Relaxed structures from a DFT study of the CsCl-type RuAl(110) / 7.9 B atoms per nm² / CsCl-type RuAl(110) junction

They can include metastable forms and reference structures, such as a clean host or a free molecule. Learned potentials proposed many of the starting structures, and made any amorphous part.

One of the parted halves (24 Al, 3 B and 24 Ru atoms), relaxed in r2SCAN with the first 20 atoms held:
51
Lattice="7.3069 0 0 2.4356 8.6113 0 0 0 35" pbc="T T F"
Ru 3.655 0.003 23.566
Al 6.091 0.864 23.566
Ru 1.22 1.726 23.566
Al 3.655 2.587 23.566
Ru 6.091 3.448 23.566
Al 1.22 4.309 23.566
Ru 3.655 5.17 23.566
Al 6.091 6.031 23.566
Ru 8.527 6.892 23.566
Al 3.655 7.753 23.566
Ru 0.002 0.003 25.675
Al 2.438 0.864 25.675
Ru 4.873 1.726 25.675
Al 7.309 2.587 25.675
Ru 2.438 3.448 25.675
Al 4.873 4.309 25.675
Ru 7.309 5.17 25.675
Al 2.438 6.031 25.675
Ru 4.873 6.892 25.675
Al 7.309 7.753 25.675
Al 2.923 0.915 17.147
Al 0.202 0.226 17.166
Ru 2.273 3.36 17.243
Al 4.677 4.389 17.245
Al 2.413 5.881 17.2
Ru 4.756 7.01 17.24
Ru 5.421 1.844 17.271
Ru 7.164 4.942 17.293
B 6.814 6.978 17.628
B 7.649 8.502 17.675
B 7.455 2.783 17.788
Ru 8.472 6.958 19.069
Ru 3.722 0.014 19.287
Ru 1.232 1.694 19.259
Al 3.68 2.618 19.324
Ru 6.114 3.43 19.388
Al 8.511 4.305 19.39
Ru 3.58 5.186 19.358
Al 6.003 5.965 19.424
Al 3.698 7.734 19.423
Al 6.126 0.907 19.523
Al 2.439 0.866 21.48
Ru 4.85 1.738 21.471
Al 7.32 2.576 21.473
Ru 2.437 3.442 21.465
Al 4.861 4.321 21.478
Ru 7.318 5.178 21.466
Al 2.427 6.038 21.466
Ru 4.885 6.904 21.467
Al 7.322 7.752 21.452
Ru 2.449 8.593 21.45

One of the parted halves (29 Al, 5 B and 29 Ru atoms), relaxed in r2SCAN with the first 20 atoms held:
63
Lattice="7.3069 0 0 2.4356 8.6113 0 0 0 35" pbc="T T F"
Ru 3.653 0 6.5
Al 6.089 0.861 6.5
Ru 1.218 1.722 6.5
Al 3.653 2.583 6.5
Ru 6.089 3.445 6.5
Al 1.218 4.306 6.5
Ru 3.653 5.167 6.5
Al 6.089 6.028 6.5
Ru 8.525 6.889 6.5
Al 3.653 7.75 6.5
Ru 0 0 8.609
Al 2.436 0.861 8.609
Ru 4.871 1.722 8.609
Al 7.307 2.583 8.609
Ru 2.436 3.445 8.609
Al 4.871 4.306 8.609
Ru 7.307 5.167 8.609
Al 2.436 6.028 8.609
Ru 4.871 6.889 8.609
Al 7.307 7.75 8.609
Ru 3.655 0.003 10.714
Al 6.08 0.871 10.707
Ru 1.217 1.721 10.711
Al 3.653 2.586 10.708
Ru 6.095 3.441 10.72
Al 1.222 4.303 10.713
Ru 3.654 5.159 10.705
Al 6.1 6.016 10.692
Ru 8.516 6.897 10.709
Al 3.643 7.75 10.686
Ru 7.309 0.021 12.803
Al 2.453 0.861 12.832
Ru 4.866 1.741 12.841
Ru 2.434 3.419 12.831
Al 4.862 4.304 12.828
Ru 7.319 5.167 12.824
Al 2.444 6.029 12.788
Ru 4.885 6.901 12.76
Al 7.319 7.757 12.845
Al 7.309 2.598 12.856
Al 3.679 7.759 14.738
Al 6.069 0.907 14.82
Al 5.996 6.009 14.756
Al 3.692 2.548 14.946
Al 8.527 4.325 14.892
Ru 3.591 5.157 14.921
Ru 1.187 1.699 15.047
Ru 8.57 6.949 15.048
Ru 6.128 3.487 15.092
Ru 6.136 8.536 15.089
B 7.665 7.988 16.6
B 7.361 2.385 16.711
Ru 2.422 3.294 17.019
Ru 6.781 5.772 17.016
Ru 4.287 7.113 17.006
Al 2.52 0.917 17.131
Ru 5.172 1.628 17.061
Al 4.514 4.564 17.149
Al 2.065 5.801 17.142
Al 7.25 0.086 17.191
B 7.901 4.046 17.237
B 6.304 3.53 17.326
B 6.186 7.81 17.337

One of the parted halves (20 Al and 20 Ru atoms), relaxed in r2SCAN with the first 20 atoms held:
40
Lattice="7.3069 0 0 2.4356 8.6113 0 0 0 35" pbc="T T F"
Ru 3.655 0.003 23.566
Al 6.091 0.864 23.566
Ru 1.22 1.726 23.566
Al 3.655 2.587 23.566
Ru 6.091 3.448 23.566
Al 1.22 4.309 23.566
Ru 3.655 5.17 23.566
Al 6.091 6.031 23.566
Ru 8.527 6.892 23.566
Al 3.655 7.753 23.566
Ru 0.002 0.003 25.675
Al 2.438 0.864 25.675
Ru 4.873 1.726 25.675
Al 7.309 2.587 25.675
Ru 2.438 3.448 25.675
Al 4.873 4.309 25.675
Ru 7.309 5.17 25.675
Al 2.438 6.031 25.675
Ru 4.873 6.892 25.675
Al 7.309 7.753 25.675
Ru 3.659 0.007 19.368
Al 6.095 0.869 19.396
Ru 1.223 1.73 19.369
Al 3.659 2.591 19.395
Ru 6.094 3.452 19.368
Al 1.222 4.313 19.396
Ru 3.658 5.175 19.368
Al 6.094 6.035 19.396
Ru 8.529 6.897 19.369
Al 3.659 7.758 19.396
Ru 0.004 0.006 21.48
Al 2.44 0.867 21.47
Ru 4.875 1.728 21.48
Al 7.311 2.589 21.471
Ru 2.439 3.45 21.48
Al 4.875 4.312 21.471
Ru 7.311 5.173 21.48
Al 2.439 6.033 21.471
Ru 4.875 6.895 21.48
Al 7.311 7.756 21.471
